Relaxed structures: Pnma SrV2O6(100) on P-3m1 Ge2Sb2Te5(0001)

2 cells of SrV2O6(100) on 6 of Ge2Sb2Te5(0001), with [010] along [1-100]; the film is strained by +1.5% and +0.8% in the plane and −0.8% along its normal. The learned potential PET-MAD placed the film on the substrate, for up to three pairs of terminations. DFT then relaxed up to 6 Å on each side of the interface, with the rest of the substrate held and the rest of the film rigid, and the same atoms of each slab alone.

The interface (24 Ge, 96 O, 24 Sb, 16 Sr, 60 Te and 32 V atoms), relaxed in r2SCAN+rVV10:
252
Lattice="0 7.3495 0 -12.7298 0 0 0 0 69.12" pbc="T T F"
Te -10.605 1.227 6.864
Te -6.362 1.227 6.864
Te -2.118 1.227 6.864
Te -12.727 4.902 6.864
Te -8.483 4.902 6.864
Te -4.24 4.902 6.864
Sb -12.724 0.004 8.57
Sb -8.481 0.004 8.57
Sb -4.238 0.004 8.57
Sb -10.603 3.679 8.57
Sb -6.359 3.679 8.57
Sb -2.116 3.679 8.57
Te -12.728 2.452 10.585
Te -8.484 2.452 10.585
Te -4.241 2.452 10.585
Te -10.606 6.127 10.585
Te -6.363 6.127 10.585
Te -2.12 6.127 10.585
Ge -10.608 1.225 12.245
Ge -6.365 1.225 12.245
Ge -2.122 1.225 12.245
Ge -8.486 4.9 12.245
Ge -4.243 4.9 12.245
Ge 0 4.9 12.245
Te -8.486 0 13.964
Te -4.243 0 13.964
Te 0 0 13.964
Te -10.608 3.675 13.964
Te -6.365 3.675 13.964
Te -2.122 3.675 13.964
Ge -8.486 2.45 15.683
Ge -4.243 2.45 15.683
Ge 0 2.45 15.683
Ge -10.608 6.125 15.683
Ge -6.365 6.125 15.683
Ge -2.122 6.125 15.683
Te -10.608 1.225 17.342
Te -6.365 1.225 17.342
Te -2.122 1.225 17.342
Te -8.486 4.9 17.342
Te -4.243 4.9 17.342
Te 0 4.9 17.342
Sb -8.486 0 19.371
Sb -4.243 0 19.371
Sb 0 0 19.371
Sb -10.608 3.675 19.371
Sb -6.365 3.675 19.371
Sb -2.122 3.675 19.371
Te -8.486 2.45 21.074
Te -4.243 2.45 21.074
Te 0 2.45 21.074
Te -10.608 6.125 21.074
Te -6.365 6.125 21.074
Te -2.122 6.125 21.074
Te -10.608 1.225 24.184
Te -6.365 1.225 24.184
Te -2.122 1.225 24.184
Te -8.486 4.9 24.184
Te -4.243 4.9 24.184
Te 0 4.9 24.184
Sb -8.486 0 25.887
Sb -4.243 0 25.887
Sb 0 0 25.887
Sb -10.608 3.675 25.887
Sb -6.365 3.675 25.887
Sb -2.122 3.675 25.887
Te -8.486 2.45 27.916
Te -4.243 2.45 27.916
Te 0 2.45 27.916
Te -10.608 6.125 27.916
Te -6.365 6.125 27.916
Te -2.122 6.125 27.916
Ge -10.608 1.225 29.575
Ge -6.365 1.225 29.575
Ge -2.122 1.225 29.575
Ge -8.486 4.9 29.575
Ge -4.243 4.9 29.575
Ge 0 4.9 29.575
Te -8.486 0 31.294
Te -4.243 0 31.294
Te 0 0 31.294
Te -10.608 3.675 31.294
Te -6.365 3.675 31.294
Te -2.122 3.675 31.294
Ge -8.486 2.45 33.013
Ge -4.243 2.45 33.013
Ge 0 2.45 33.013
Ge -10.608 6.125 33.013
Ge -6.365 6.125 33.013
Ge -2.122 6.125 33.013
Te -0.002 4.884 34.649
Te -10.597 1.219 34.67
Te -2.126 1.221 34.669
Te -6.36 1.254 34.656
Te -8.46 4.915 34.669
Te -4.264 4.92 34.67
Sb -12.727 0.039 36.672
Sb -4.242 0 36.727
Sb -10.591 3.721 36.664
Sb -6.359 3.672 36.737
Sb -2.123 3.716 36.666
Sb -8.49 7.348 36.722
Te -12.725 2.471 38.276
Te -8.508 2.469 38.411
Te -4.216 2.469 38.43
Te -10.582 6.148 38.379
Te -6.357 6.139 38.437
Te -2.135 6.148 38.374
O -12.617 0.379 40.314
O -12.636 4.56 40.288
O -2.284 0.68 41.524
O -2.285 4.256 41.526
V -0.614 0.601 41.715
V -0.614 4.336 41.703
O -0.395 2.47 42.136
O -0.689 6.141 42.382
O -5.126 0.615 42.46
O -5.126 4.319 42.46
Sr -3.44 2.469 42.78
Sr -3.379 6.144 42.763
O -12.197 0.615 43.325
O -12.186 4.321 43.308
O -7.558 0.622 43.562
O -7.558 4.309 43.563
V -12.163 2.471 43.824
V -5.975 0.624 43.888
V -5.975 4.308 43.888
V -12.195 6.14 43.892
O -10.576 2.466 44.388
O -5.618 2.466 44.354
O -10.586 6.138 44.407
O -5.616 6.141 44.367
O -3.272 0.638 44.623
O -3.272 4.316 44.623
O -0.414 2.479 45.102
O -0.396 6.135 45.201
Sr -9.33 0.623 45.324
Sr -9.327 4.3 45.328
O -5.834 0.628 45.968
O -7.882 2.459 46.011
O -5.836 4.302 45.968
O -7.885 6.137 46.014
V -3.228 0.643 46.296
V -6.268 2.463 46.338
V -3.229 4.316 46.297
V -6.271 6.139 46.338
O -3.758 2.482 46.611
O -3.747 6.157 46.613
O -1.663 0.644 46.754
O -1.665 4.299 46.758
O -10.938 0.672 47.326
O -10.938 4.346 47.326
Sr -0.026 2.476 47.615
Sr -0.026 6.151 47.615
O -6.229 2.453 48
O -6.229 6.128 48
O -4.018 0.651 48.195
O -4.018 4.326 48.195
O -8.53 0.54 48.39
O -8.53 4.215 48.39
V -3.72 2.507 48.672
V -3.72 6.182 48.672
V -10.083 0.669 48.788
V -10.083 4.344 48.788
O -2.166 2.377 49.069
O -2.166 6.052 49.069
O -10.383 2.489 49.266
O -10.383 6.163 49.266
O -12.603 0.611 49.459
O -12.603 4.286 49.459
Sr -6.39 0.641 49.842
Sr -6.39 4.316 49.842
O -4.573 2.509 50.136
O -4.573 6.184 50.136
O -10.051 0.655 50.812
O -7.98 2.434 50.828
O -10.051 4.33 50.812
O -7.98 6.109 50.828
V -0.132 0.602 51.112
V -9.592 2.514 51.14
V -0.132 4.277 51.112
V -9.592 6.189 51.14
O -1.743 0.688 51.421
O -12.4 2.46 51.442
O -1.743 4.362 51.421
O -12.4 6.135 51.442
O -5.151 0.607 52.118
O -5.151 4.282 52.118
Sr -3.334 2.475 52.405
Sr -3.334 6.149 52.405
O -9.847 2.502 52.794
O -9.847 6.177 52.794
O -12.068 0.626 52.987
O -12.068 4.301 52.987
O -7.562 0.741 53.177
O -7.562 4.416 53.177
V -12.369 2.444 53.465
V -12.369 6.118 53.465
V -6.009 0.605 53.577
V -6.009 4.279 53.577
O -1.192 2.581 53.864
O -1.192 6.256 53.864
O -5.707 2.464 54.055
O -5.707 6.138 54.055
O -3.479 0.667 54.25
O -3.479 4.341 54.25
Sr -9.699 0.637 54.64
Sr -9.699 4.312 54.64
O -11.515 2.443 54.927
O -11.515 6.118 54.927
O -6.083 0.629 55.577
O -8.171 2.477 55.568
O -6.083 4.304 55.577
O -8.171 6.151 55.568
V -3.193 0.654 55.895
V -6.553 2.468 55.885
V -3.193 4.329 55.895
V -6.553 6.142 55.885
O -1.565 0.661 56.15
O -3.611 2.493 56.24
O -1.565 4.335 56.15
O -3.611 6.168 56.24
Sr -0.1 2.488 57.085
Sr -0.1 6.162 57.085
O -11.238 0.646 57.179
O -11.238 4.321 57.179
O -6.276 2.475 57.511
O -6.276 6.15 57.511
O -8.593 0.638 57.757
O -3.941 0.655 57.766
O -8.593 4.313 57.757
O -3.941 4.33 57.766
V -3.635 2.493 58.289
V -3.635 6.167 58.289
V -10.054 0.636 58.431
V -10.054 4.311 58.431
O -2.055 2.493 58.687
O -2.055 6.168 58.687
O -10.381 2.481 58.91
O -10.381 6.155 58.91
Sr -6.408 0.644 59.316
Sr -6.408 4.319 59.316
O -4.579 2.491 59.65
O -4.579 6.166 59.65
O -9.738 0.644 60.319
O -9.738 4.319 60.319
O -7.651 2.484 60.423
O -7.651 6.159 60.423
V -9.314 2.482 60.731
V -9.314 6.156 60.731
O -9.578 2.482 62.281
O -9.578 6.157 62.281

The strained slab of Pnma SrV2O6(100) alone (96 O, 16 Sr and 32 V atoms), relaxed in r2SCAN+rVV10:
144
Lattice="0 7.3495 0 -12.7298 0 0 0 0 35.84" pbc="T T F"
O -0.112 0.631 6.772
O -0.116 4.306 6.771
V -0.384 0.631 8.322
V -0.384 4.306 8.322
O -2.046 0.631 8.633
O -2.045 4.305 8.635
O -12.678 2.469 8.732
O -12.678 6.142 8.732
O -5.137 0.626 9.384
O -5.137 4.3 9.384
Sr -3.316 2.468 9.718
Sr -3.315 6.143 9.718
O -12.049 0.631 10.144
O -12.045 4.306 10.147
O -7.655 0.624 10.36
O -7.654 4.299 10.361
V -12.389 2.467 10.623
V -12.389 6.142 10.623
V -6.076 0.624 10.748
V -6.075 4.299 10.748
O -5.764 2.461 11.272
O -1.121 2.47 11.296
O -5.764 6.136 11.272
O -1.121 6.143 11.296
O -3.434 0.637 11.523
O -3.434 4.312 11.523
O -11.205 2.466 11.875
O -11.205 6.147 11.875
Sr -9.609 0.626 11.971
Sr -9.618 4.301 11.96
O -6.091 0.623 12.805
O -6.084 4.298 12.805
O -8.142 2.462 12.894
O -8.142 6.127 12.894
V -6.514 2.461 13.143
V -6.514 6.134 13.143
V -3.167 0.646 13.153
V -3.167 4.321 13.152
O -1.551 0.636 13.472
O -3.644 2.482 13.457
O -1.552 4.311 13.472
O -3.644 6.157 13.457
O -10.933 0.669 14.115
O -10.933 4.344 14.115
Sr -0.021 2.474 14.405
Sr -0.021 6.148 14.405
O -6.224 2.451 14.789
O -6.224 6.126 14.789
O -4.012 0.648 14.984
O -4.012 4.323 14.984
O -8.524 0.538 15.18
O -8.524 4.213 15.18
V -3.715 2.504 15.462
V -3.715 6.179 15.462
V -10.078 0.666 15.578
V -10.078 4.341 15.578
O -2.16 2.375 15.858
O -2.16 6.05 15.858
O -10.378 2.486 16.055
O -10.378 6.161 16.055
O -12.597 0.609 16.248
O -12.597 4.284 16.248
Sr -6.385 0.638 16.632
Sr -6.385 4.313 16.632
O -4.568 2.506 16.925
O -4.568 6.181 16.925
O -10.045 0.652 17.602
O -7.974 2.431 17.618
O -10.045 4.327 17.602
O -7.974 6.106 17.618
V -0.126 0.6 17.902
V -9.586 2.512 17.93
V -0.126 4.275 17.902
V -9.586 6.186 17.93
O -1.738 0.685 18.211
O -12.394 2.457 18.232
O -1.738 4.36 18.211
O -12.394 6.132 18.232
O -5.145 0.604 18.907
O -5.145 4.279 18.907
Sr -3.328 2.472 19.195
Sr -3.328 6.147 19.195
O -9.842 2.5 19.584
O -9.842 6.175 19.584
O -12.063 0.624 19.776
O -12.063 4.299 19.776
O -7.556 0.739 19.966
O -7.556 4.413 19.966
V -12.364 2.441 20.255
V -12.364 6.116 20.255
V -6.004 0.602 20.366
V -6.004 4.277 20.366
O -1.186 2.579 20.653
O -1.186 6.254 20.653
O -5.702 2.461 20.845
O -5.702 6.136 20.845
O -3.474 0.664 21.039
O -3.474 4.339 21.039
Sr -9.694 0.635 21.43
Sr -9.694 4.309 21.43
O -11.509 2.441 21.717
O -11.509 6.116 21.717
O -6.078 0.626 22.366
O -8.166 2.474 22.357
O -6.078 4.301 22.366
O -8.166 6.149 22.357
V -3.188 0.652 22.685
V -6.548 2.465 22.674
V -3.188 4.327 22.685
V -6.548 6.14 22.674
O -1.56 0.658 22.94
O -1.56 4.333 22.94
O -3.606 2.49 23.029
O -3.606 6.165 23.029
Sr -0.095 2.485 23.874
Sr -0.095 6.16 23.874
O -11.233 0.644 23.969
O -11.233 4.318 23.969
O -6.271 2.473 24.3
O -6.271 6.147 24.3
O -8.588 0.636 24.546
O -8.588 4.31 24.546
O -3.935 0.652 24.555
O -3.935 4.327 24.555
V -3.63 2.49 25.079
V -3.63 6.165 25.079
V -10.048 0.634 25.221
V -10.048 4.309 25.221
O -2.05 2.49 25.477
O -2.05 6.165 25.477
O -10.375 2.478 25.699
O -10.375 6.153 25.699
Sr -6.402 0.641 26.106
Sr -6.402 4.316 26.106
O -4.574 2.489 26.44
O -4.574 6.163 26.44
O -9.733 0.641 27.109
O -9.733 4.316 27.109
O -7.646 2.481 27.213
O -7.646 6.156 27.213
V -9.309 2.479 27.521
V -9.309 6.154 27.521
O -9.573 2.48 29.07
O -9.573 6.155 29.07
